Relaxed structures from a DFT study of an As dangling bond (backed by one As, one Ga and one In) near the interface of Al2O3 on As-terminated In0.5Ga0.5As(001)

They can include metastable forms and reference structures, such as a clean host or a free molecule. Learned potentials proposed many of the starting structures, and made any amorphous part.

A reaction's end (Al58As56Ga24H3In24O81, net moment 1 μB), relaxed in r2SCAN:
246
Lattice="11.849 0 0 0 11.7451 0 -0.5169 -0.4714 31.2563" pbc="T T T"
As 0.932 0.757 0.22
As 7.938 2.082 0.245
As 4.125 4.713 0.203
As 8.106 7.753 0.26
As 10.636 4.844 0.408
H 5.234 5.735 0.4
As 0.654 6.522 0.505
As 9.546 9.743 0.492
As 3.464 9.371 0.643
In 5.787 8.708 1.538
In 11.795 2.764 1.569
Ga 2.636 11.482 1.612
Ga 8.536 -0.006 1.727
In 5.713 2.943 1.676
In 11.608 8.684 1.794
Ga 2.607 5.722 1.897
Ga 8.992 5.936 1.866
As 4.101 1.31 3.012
As 10.075 1.384 3.103
As 7.375 4.417 3.112
As 4.175 7.191 3.173
As 7.265 10.166 3.189
As 1.414 4.119 3.299
As 1.361 10.123 3.276
As 10.131 7.315 3.491
Ga 8.682 2.834 4.574
In 5.659 11.673 4.629
Ga 2.843 2.726 4.679
In 5.708 5.723 4.689
Ga 2.789 8.641 4.652
In 11.584 11.62 4.661
In 11.711 5.667 4.756
Ga 8.65 8.761 4.766
As 1.417 1.293 6.124
As 7.322 1.362 6.076
As 10.021 4.239 6.145
As 4.121 10.15 6.121
As 4.166 4.206 6.163
As 1.451 7.189 6.161
As 7.284 7.232 6.158
As 10.037 10.187 6.204
Ga 8.667 -0.085 7.604
In 5.761 2.773 7.648
In 11.672 2.784 7.589
Ga 2.789 5.703 7.598
Ga 8.67 5.756 7.597
In 5.709 8.707 7.639
In 11.665 8.659 7.614
Ga 2.762 11.588 7.617
As 4.141 1.3 9.097
As 10.06 1.336 9.064
As 1.406 4.269 9.065
As 7.329 4.293 9.093
As 4.128 7.176 9.064
As 10.04 7.203 9.081
As 1.411 10.127 9.095
As 7.327 10.184 9.084
In 11.653 -0.132 10.544
Ga 2.775 2.803 10.526
Ga 8.722 2.822 10.518
In 11.622 5.703 10.543
Ga 2.766 8.617 10.54
In 5.751 -0.133 10.609
In 5.699 5.737 10.576
Ga 8.687 8.708 10.551
As 1.383 1.382 11.988
As 7.366 1.409 12.017
As 10.073 4.207 12.047
As 1.362 7.168 12.001
As 7.304 7.226 12.005
As 4.175 10.047 11.991
As 10.075 10.162 12.037
As 4.121 4.237 12.053
Ga 2.788 -0.158 13.302
Ga 8.656 5.711 13.402
Ga 8.759 -0.02 13.477
Ga 2.671 5.669 13.48
In -0.191 8.654 13.506
In -0.169 2.789 13.602
In 5.793 2.841 13.557
In 5.749 8.64 13.598
As 4.137 1.244 14.787
As 1.424 10.25 14.816
As 4.005 7.111 14.931
As 9.968 7.139 14.87
As 7.413 10.273 14.887
As 10.124 1.337 15.144
As 1.387 4.247 15.139
As 7.318 4.42 15.056
Ga 8.781 8.78 16.312
Ga 2.849 8.858 16.27
In 5.624 -0.203 16.37
Ga 2.782 2.521 16.41
Ga 8.697 2.927 16.466
In 11.524 5.784 16.483
In -0.092 -0.234 16.619
In 5.518 5.721 16.578
As 0.754 7.973 17.5
As 6.584 7.973 17.511
H 8.422 0.324 17.738
As 2.119 0.583 17.787
As 7.317 1.364 17.769
As 4.559 3.515 17.755
As 10.639 9.46 17.927
As 4.666 9.6 17.863
As 9.987 4.51 18.245
H 1.079 7.682 18.952
Al 3.01 3.961 19.44
O 9.615 -0.234 19.743
O 1.409 4.675 19.751
O 6.882 5.903 19.824
Al -0.165 3.759 19.863
Al 6.923 7.853 19.906
O 0.001 1.972 19.967
Al 8.637 5.715 19.973
Al 1.577 1.068 20.082
Al 7.47 1.754 20.197
O 6.947 9.626 20.184
O 4.53 0.364 20.317
O 8.778 7.492 20.4
Al 10.409 1.059 20.504
O 9.139 2.343 20.525
Al 8.342 10.677 20.518
O 2.748 2.506 20.645
O 3.825 5.173 20.559
Al 5.638 10.835 20.629
O 6.103 2.805 20.711
Al 4.502 1.977 20.764
Al 5.479 5.756 20.877
O 7.138 0.176 20.957
Al 2.134 5.851 21.041
O 5.46 7.525 21.085
O 1.148 -0.106 21.285
O 2.641 7.529 21.407
O 11.149 3.88 21.59
O 8.743 4.967 21.604
O 0.391 6.403 21.599
Al 9.855 8.251 21.658
O -0.297 8.906 21.844
O 9.136 9.876 21.881
Al 9.343 3.334 22.02
Al 4.151 8.328 22.011
O 4.748 10.044 22.019
O 10.505 0.747 22.283
O 6.243 5.14 22.406
Al 1.089 7.866 22.388
Al 0.662 10.415 22.374
O 4.415 2.667 22.499
Al 6.184 3.338 22.465
O 1.99 4.772 22.501
O 7.802 2.561 22.649
Al 0.188 5.002 22.63
Al 2.716 3.209 22.755
Al 7.929 5.908 22.922
O 9.297 7.169 22.988
O 1.946 9.409 23.033
Al 9.744 10.852 23.223
Al 11.416 1.847 23.346
O 1.244 2.424 23.314
Al 4.807 10.983 23.584
O 5.9 0.754 23.743
O 10.109 3.01 23.679
O 4.112 7.723 23.716
O 11.42 10.734 23.824
O 8.483 0.026 24.018
Al 7.484 1.483 24.016
O 3.544 0.517 24.12
O 1.241 7.309 24.088
O 7.1 7.071 24.224
O 6.119 3.158 24.314
O -0.398 5.179 24.319
Al 4.644 1.945 24.436
O 8.317 4.861 24.387
O 6.15 10.019 24.38
O 9.071 9.441 24.533
O 3.228 3.3 24.619
Al 8.822 7.719 24.625
Al 2.593 8.574 24.564
Al 5.404 7.189 24.783
Al 9.964 4.304 24.908
O 3.781 9.97 24.853
O -0.032 1.397 25.025
Al 7.733 10.451 24.976
Al 6.687 4.627 25.113
Al 1.528 2.386 25.217
O 5.125 5.484 25.268
Al 0.823 6.094 25.32
Al -0.127 -0.293 25.41
Al 3.031 -0.298 25.674
O 7.907 1.664 25.81
Al 3.611 4.617 25.808
O 2.481 5.897 25.937
O 1.366 10.736 25.937
O 9.585 6.958 25.956
Al 5.335 9.849 25.999
O 0.982 3.679 26.245
O 2.466 1.299 26.286
O 4.95 1.968 26.261
O 5.339 8.09 26.317
O 2.25 8.433 26.323
O 10.322 0.026 26.496
O 9.866 3.455 26.453
Al 9.538 1.66 26.606
O 7.127 10.248 26.612
Al 6.565 2.323 26.769
O 6.827 4.088 26.759
O 0.306 6.709 26.906
O 4.427 11.11 26.883
Al 10.59 7.544 27.251
O 11.157 9.241 27.268
Al 1.149 9.547 27.343
O 3.523 3.852 27.449
Al 3.511 2.032 27.538
Al 2.153 6.974 27.477
Al 1.108 3.65 27.982
Al 5.216 7.612 28.049
Al 10.634 10.807 28.009
O 3.844 6.519 28.246
Al 9.7 3.701 28.308
Al 7.711 10.003 28.281
O 9.387 1.924 28.377
O 6.908 2.009 28.431
Al 6.765 4.844 28.354
O 6.602 6.579 28.424
O 8.438 8.449 28.36
O 0.478 11.12 28.378
O 1.864 2.127 28.619
O 11.361 4.091 28.695
O 1.69 5.287 28.701
O 1.783 8.436 28.664
O 9.063 11.103 28.745
Al 4.762 11.213 28.651
O 8.472 4.905 28.768
O 10.354 6.74 28.839
O 4.711 9.149 28.786
O 4.463 1.333 28.903
Al 3.626 4.884 28.975
O 6.556 11.16 29.022
Al 8.456 6.852 29.104
Al 8.008 0.794 29.217
O 5.432 4.092 29.219
O 2.986 11.033 29.187
Al 1.563 0.455 29.348
Al -0.076 5.721 29.36
Al 3.066 9.269 29.586
Al 5.68 2.349 29.704

A reaction's end (Al58As56Ga24H5In24O81, net moment 1 μB), relaxed in HSE06:
248
Lattice="11.849 0 0 0 11.7451 0 -0.5169 -0.4714 31.2563" pbc="T T T"
As 7.927 2.048 0.235
As 4.124 4.697 0.191
As 8.12 7.768 0.257
As 9.575 9.774 0.266
As 1.428 1.183 0.37
As 10.592 4.827 0.386
H 5.228 5.721 0.413
As 0.586 6.521 0.516
As 3.484 9.312 0.619
In 5.81 8.662 1.542
In 5.729 2.891 1.642
In 11.62 2.836 1.724
Ga 2.76 11.369 1.732
Ga 8.594 11.521 1.733
Ga 8.941 5.936 1.848
In 11.423 8.686 1.81
Ga 2.57 5.721 1.857
As 4.133 1.299 3.058
As 10.014 1.296 3.131
As 7.343 4.388 3.102
As 4.156 7.166 3.158
As 1.297 10.068 3.245
As 7.211 10.119 3.236
As 1.41 4.126 3.317
As 10.088 7.254 3.516
Ga 8.65 2.819 4.578
Ga 2.766 8.616 4.639
Ga 2.818 2.699 4.698
In 5.681 5.699 4.681
In 5.658 11.625 4.674
In 11.586 11.586 4.682
In 11.695 5.651 4.784
Ga 8.605 8.711 4.778
As 1.389 1.273 6.143
As 7.305 1.345 6.096
As 4.081 10.128 6.133
As 4.149 4.188 6.167
As 10.003 4.216 6.153
As 1.428 7.183 6.172
As 7.241 7.195 6.177
As 10.015 10.152 6.2
Ga 8.658 -0.109 7.611
In 11.644 2.766 7.603
Ga 2.769 5.689 7.605
Ga 8.644 5.729 7.608
In 11.639 8.646 7.627
In 5.676 8.685 7.644
Ga 2.735 11.563 7.636
In 5.741 2.756 7.654
As 4.125 1.285 9.104
As 10.045 1.315 9.078
As 1.379 4.253 9.07
As 7.301 4.273 9.108
As 4.107 7.16 9.078
As 10.02 7.184 9.088
As 1.378 10.109 9.114
As 7.301 10.163 9.083
Ga 2.758 2.791 10.532
Ga 8.7 2.803 10.528
In 11.604 5.692 10.55
In 5.736 -0.148 10.609
In 11.633 -0.146 10.563
In 5.68 5.724 10.585
Ga 2.744 8.603 10.554
Ga 8.666 8.693 10.556
As 1.363 1.372 11.997
As 7.342 1.391 12.026
As 1.338 7.154 12.015
As 7.278 7.216 12.014
As 4.163 10.037 11.997
As 10.055 10.148 12.047
As 4.107 4.226 12.062
As 10.059 4.195 12.052
Ga 2.778 -0.164 13.308
Ga 8.638 5.7 13.405
Ga 8.742 -0.031 13.487
Ga 2.657 5.66 13.491
In -0.208 8.646 13.514
In -0.184 2.783 13.607
In 5.777 2.831 13.562
In 5.731 8.632 13.604
As 4.125 1.241 14.798
As 1.409 10.241 14.82
As 3.994 7.108 14.943
As 9.953 7.131 14.873
As 7.386 10.265 14.897
As 10.116 1.331 15.148
As 1.366 4.242 15.147
As 7.3 4.41 15.06
Ga 8.765 8.774 16.308
Ga 2.835 8.857 16.28
In 5.61 -0.203 16.38
Ga 2.766 2.522 16.416
Ga 8.69 2.924 16.471
In 11.51 5.786 16.484
In -0.095 -0.233 16.613
In 5.505 5.714 16.58
As 0.724 7.981 17.492
As 6.561 7.973 17.508
H 8.424 0.317 17.734
As 2.122 0.567 17.784
As 7.316 1.354 17.773
As 4.565 3.501 17.754
As 10.625 9.469 17.907
As 4.663 9.596 17.864
As 9.991 4.505 18.247
H 1.041 7.683 18.943
Al 3.02 3.962 19.443
O 9.618 -0.22 19.746
O 1.421 4.675 19.753
O 6.89 5.914 19.825
Al -0.154 3.761 19.869
Al 6.926 7.86 19.901
O 0.009 1.976 19.969
Al 8.643 5.724 19.973
Al 1.58 1.065 20.08
Al 7.486 1.752 20.2
O 6.956 9.634 20.18
O 4.544 0.368 20.311
O 8.785 7.499 20.392
Al 10.418 1.064 20.51
O 9.151 2.348 20.53
Al 8.349 10.685 20.514
O 3.837 5.179 20.552
Al 5.649 10.841 20.629
O 2.763 2.508 20.652
O 6.118 2.804 20.709
Al 4.519 1.979 20.755
Al 5.489 5.765 20.875
O 7.146 0.177 20.959
Al 2.148 5.855 21.039
O 5.466 7.531 21.084
O 1.139 -0.108 21.279
O 2.649 7.536 21.396
O 11.164 3.884 21.595
O 8.756 4.97 21.599
O 0.411 6.397 21.6
Al 9.851 8.259 21.654
O -0.297 8.9 21.837
O 9.148 9.887 21.876
Al 9.356 3.34 22.021
Al 4.154 8.339 22
O 4.753 10.054 22.015
O 10.519 0.75 22.288
O 6.257 5.141 22.4
Al 1.097 7.868 22.373
Al 0.655 10.412 22.363
O 4.433 2.669 22.493
Al 6.199 3.339 22.459
O 2.016 4.781 22.496
O 7.815 2.563 22.648
Al 0.217 4.997 22.636
Al 2.734 3.213 22.73
Al 7.94 5.903 22.916
O 9.281 7.179 22.976
O 1.947 9.414 23.016
Al 9.748 10.852 23.228
Al 11.438 1.862 23.329
O 1.258 2.452 23.293
Al 4.809 10.992 23.581
O 5.91 0.761 23.746
O 10.128 3.016 23.677
O 4.116 7.737 23.704
O 11.424 10.724 23.825
O 8.484 0.024 24.018
Al 7.494 1.487 24.013
O 3.556 0.527 24.117
O 1.246 7.324 24.073
O 7.1 7.048 24.239
O 6.132 3.17 24.307
O -0.383 5.188 24.319
Al 4.656 1.956 24.426
O 8.334 4.864 24.378
O 6.143 10.021 24.371
Al 2.598 8.579 24.543
O 9.06 9.44 24.518
O 3.239 3.304 24.605
Al 8.824 7.717 24.619
Al 5.399 7.191 24.772
O 3.775 9.98 24.845
Al 9.98 4.308 24.904
O 0.019 1.391 24.986
Al 7.725 10.448 24.961
Al 6.688 4.655 25.091
Al 1.556 2.392 25.199
O 5.11 5.489 25.248
Al 0.806 6.143 25.319
Al -0.108 -0.281 25.397
Al 3.046 -0.286 25.673
O 7.92 1.68 25.799
Al 3.597 4.628 25.792
O 2.461 5.902 25.931
O 9.621 6.975 25.932
Al 5.339 9.848 25.99
O 1.373 10.761 25.975
O 4.964 1.988 26.247
O 0.999 3.666 26.237
O 2.49 1.31 26.282
O 5.33 8.091 26.301
O 2.244 8.433 26.296
O 10.359 0.068 26.484
O 9.878 3.463 26.451
Al 9.536 1.679 26.614
O 7.129 10.232 26.594
Al 6.578 2.356 26.741
O 6.83 4.119 26.739
O 0.301 6.75 26.911
O 4.444 11.119 26.866
Al 10.56 7.581 27.268
O 11.178 9.274 27.272
Al 1.159 9.53 27.322
O 3.531 3.872 27.436
Al 3.543 2.058 27.515
Al 2.155 6.976 27.467
Al 1.125 3.67 27.965
Al 5.217 7.615 28.032
Al 10.649 10.842 27.991
O 3.847 6.527 28.238
Al 9.709 3.713 28.312
Al 6.773 4.865 28.339
O 8.496 8.429 28.266
Al 7.745 9.987 28.255
O 9.392 1.941 28.379
O 6.915 2.015 28.397
O 6.606 6.599 28.41
O 0.459 11.172 28.45
O 1.89 2.15 28.604
O 1.825 8.46 28.64
Al 4.795 11.232 28.624
O -0.474 4.096 28.689
O 1.694 5.304 28.691
O 9.067 11.126 28.689
O 8.478 4.92 28.75
O 10.362 6.74 28.841
O 4.735 9.159 28.765
O 4.482 1.347 28.884
Al 3.641 4.891 28.968
O 6.58 11.151 28.989
Al 8.463 6.867 29.102
Al 7.99 0.788 29.195
O 5.445 4.105 29.205
O 3.017 11.047 29.171
Al 1.627 0.481 29.283
Al -0.07 5.726 29.356
Al 3.108 9.285 29.569
Al 5.71 2.363 29.687
H 0.397 9.161 30.437
H -0.274 9.463 30.575

A reaction's end (Al58As56Ga24H5In24O81, net moment 1 μB), relaxed in HSE06:
248
Lattice="11.849 0 0 0 11.7451 0 -0.5169 -0.4714 31.2563" pbc="T T T"
As 4.125 4.709 0.184
As 1.369 1.141 0.302
As 7.906 2.074 0.26
As 8.058 7.715 0.254
As 10.581 4.82 0.351
H 5.219 5.74 0.417
As 0.6 6.481 0.417
As 3.428 9.281 0.621
As 9.502 9.667 0.635
In 5.756 8.669 1.557
In 11.618 2.825 1.683
In 5.691 2.943 1.66
Ga 2.739 11.374 1.684
Ga 8.428 11.699 1.715
Ga 2.561 5.712 1.839
Ga 8.952 5.922 1.845
In 11.607 8.57 1.83
As 4.113 1.303 3.035
As 10.007 1.306 3.117
As 7.341 4.402 3.113
As 4.136 7.155 3.167
As 7.186 10.145 3.217
As 1.387 4.124 3.295
As 1.316 10.097 3.264
As 10.102 7.255 3.503
Ga 8.646 2.822 4.577
Ga 2.806 2.706 4.679
In 5.676 5.705 4.693
Ga 2.767 8.619 4.651
In 5.633 11.642 4.673
In 11.562 11.59 4.681
In 11.684 5.64 4.788
Ga 8.615 8.729 4.756
As 1.38 1.278 6.129
As 7.295 1.349 6.091
As 4.08 10.13 6.138
As 4.137 4.186 6.161
As 9.995 4.21 6.158
As 1.418 7.18 6.168
As 7.246 7.213 6.161
As 10.006 10.155 6.202
Ga 8.645 -0.105 7.612
In 11.641 2.763 7.607
Ga 2.763 5.689 7.604
Ga 8.639 5.736 7.603
In 11.633 8.643 7.628
In 5.68 8.689 7.646
Ga 2.726 11.568 7.633
In 5.732 2.759 7.654
As 4.118 1.285 9.102
As 10.038 1.314 9.076
As 1.375 4.255 9.069
As 7.294 4.278 9.102
As 4.105 7.16 9.072
As 10.014 7.185 9.087
As 1.371 10.112 9.109
As 7.296 10.167 9.087
Ga 2.753 2.792 10.534
Ga 8.693 2.805 10.526
In 5.728 -0.146 10.613
In 11.627 -0.147 10.565
In 5.674 5.725 10.587
In 11.598 5.692 10.553
Ga 2.74 8.604 10.55
Ga 8.662 8.694 10.56
As 1.358 1.372 11.996
As 7.337 1.393 12.026
As 1.335 7.154 12.012
As 7.273 7.215 12.014
As 4.158 10.035 11.996
As 10.051 10.147 12.049
As 4.104 4.225 12.062
As 10.054 4.194 12.05
Ga 2.774 -0.165 13.309
Ga 8.633 5.698 13.408
Ga 8.738 -0.031 13.49
Ga 2.653 5.658 13.493
In -0.211 8.645 13.517
In -0.188 2.781 13.609
In 5.772 2.83 13.568
In 5.726 8.631 13.608
As 4.12 1.238 14.802
As 1.406 10.241 14.82
As 3.991 7.105 14.943
As 9.951 7.128 14.873
As 7.382 10.264 14.897
As 10.112 1.33 15.149
As 1.363 4.239 15.147
As 7.296 4.408 15.062
Ga 8.76 8.77 16.309
Ga 2.832 8.856 16.28
In 5.609 -0.202 16.385
Ga 2.762 2.515 16.427
Ga 8.69 2.926 16.479
In 11.506 5.782 16.486
In -0.096 -0.234 16.619
In 5.5 5.712 16.585
As 0.723 7.977 17.489
As 6.56 7.967 17.511
H 8.424 0.315 17.73
As 2.12 0.558 17.796
As 7.317 1.352 17.774
As 4.561 3.5 17.757
As 10.623 9.465 17.906
As 4.661 9.591 17.862
As 9.993 4.497 18.247
H 1.043 7.683 18.94
Al 3.023 3.955 19.459
O 9.614 -0.234 19.741
O 1.424 4.667 19.759
O 6.89 5.909 19.83
Al -0.149 3.748 19.87
Al 6.926 7.852 19.909
O 0.012 1.962 19.974
Al 8.644 5.718 19.979
Al 1.581 1.049 20.104
Al 7.489 1.743 20.206
O 6.955 9.628 20.175
O 4.548 0.366 20.302
O 8.786 7.493 20.399
Al 10.42 1.045 20.512
O 9.157 2.335 20.525
Al 8.349 10.676 20.522
O 3.84 5.171 20.566
Al 5.648 10.834 20.622
O 2.767 2.496 20.662
O 6.124 2.798 20.712
Al 4.525 1.972 20.767
Al 5.492 5.759 20.887
O 7.143 0.169 20.958
Al 2.146 5.845 21.056
O 5.465 7.525 21.089
O 1.14 -0.119 21.307
O 2.645 7.526 21.408
O 11.16 3.89 21.581
O 8.763 4.959 21.6
O 0.411 6.388 21.616
Al 9.847 8.255 21.667
O -0.306 8.892 21.864
O 9.139 9.879 21.885
Al 9.37 3.325 22.016
Al 4.149 8.334 22.005
O 4.75 10.05 22.003
O 10.518 0.722 22.281
O 6.271 5.133 22.406
Al 1.09 7.857 22.398
Al 0.638 10.411 22.406
O 4.444 2.666 22.497
Al 6.213 3.332 22.464
O 2.011 4.761 22.504
O 7.827 2.556 22.65
Al 0.212 4.98 22.642
Al 2.733 3.194 22.745
Al 7.96 5.888 22.924
O 9.279 7.176 22.988
O 1.938 9.4 23.024
O 1.251 2.431 23.303
Al 9.737 10.833 23.252
Al 11.44 1.796 23.355
Al 4.824 10.991 23.568
O 10.145 2.98 23.661
O 4.114 7.734 23.706
O 5.93 0.761 23.756
O 11.402 10.73 23.861
O 8.492 0.034 24.034
Al 7.511 1.5 24.038
O 3.572 0.533 24.093
O 1.237 7.306 24.103
O 6.155 3.169 24.316
O -0.385 5.165 24.33
O 7.105 7.016 24.259
Al 4.67 1.953 24.421
O 8.363 4.847 24.383
O 6.147 10.005 24.351
O 9.031 9.445 24.521
O 3.249 3.3 24.6
Al 8.813 7.724 24.627
Al 2.59 8.592 24.55
Al 5.398 7.196 24.774
O 3.793 9.985 24.821
Al 9.994 4.244 24.901
O 0.017 1.364 25.016
Al 7.708 10.468 24.968
Al 6.705 4.673 25.085
Al 1.537 2.381 25.201
O 5.12 5.489 25.235
Al 0.835 6.081 25.337
Al -0.137 -0.312 25.487
Al 3.037 -0.282 25.634
O 7.933 1.67 25.836
Al 3.618 4.627 25.774
O 1.412 10.717 25.844
O 2.5 5.913 25.934
O 9.606 7.027 25.964
Al 5.315 9.86 25.975
O 4.976 1.979 26.241
O 1.022 3.701 26.217
O 2.489 1.311 26.269
O 5.336 8.102 26.298
O 2.277 8.437 26.302
O 9.894 3.427 26.457
O 10.394 0.059 26.609
O 7.062 10.285 26.585
Al 9.548 1.623 26.7
Al 6.585 2.369 26.74
O 6.835 4.132 26.734
O 4.392 11.109 26.874
O 0.332 6.684 26.959
Al 10.644 7.619 27.214
O 11.234 9.288 27.186
Al 1.194 9.589 27.299
O 3.567 3.882 27.416
Al 3.545 2.074 27.481
Al 2.213 7.011 27.455
Al 1.132 3.688 27.954
Al 5.246 7.639 28.031
O 3.878 6.545 28.238
Al 7.664 10.1 28.246
O 0.646 11.189 28.245
Al 9.718 3.757 28.292
Al 6.784 4.864 28.336
Al 10.703 10.737 28.265
O 9.374 2.016 28.446
O 6.892 2.085 28.419
O 6.621 6.598 28.393
O 8.348 8.542 28.41
O 1.894 2.179 28.588
O -0.466 4.172 28.642
O 1.833 8.468 28.632
O 8.957 11.25 28.593
Al 4.764 11.252 28.628
O 8.491 4.962 28.738
O 1.744 5.301 28.684
O 10.339 6.83 28.796
O 4.737 9.158 28.781
O 4.449 1.38 28.869
Al 3.651 4.907 28.941
Al 8.443 6.914 29.041
O 6.508 11.226 29.028
Al 1.668 0.483 29.226
Al 7.981 0.867 29.19
O 5.442 4.141 29.222
Al -0.039 5.828 29.202
O 3.065 11.058 29.271
Al 3.106 9.279 29.576
Al 5.656 2.388 29.678
H 10.837 10.115 29.753
H 9.494 9.461 30.491
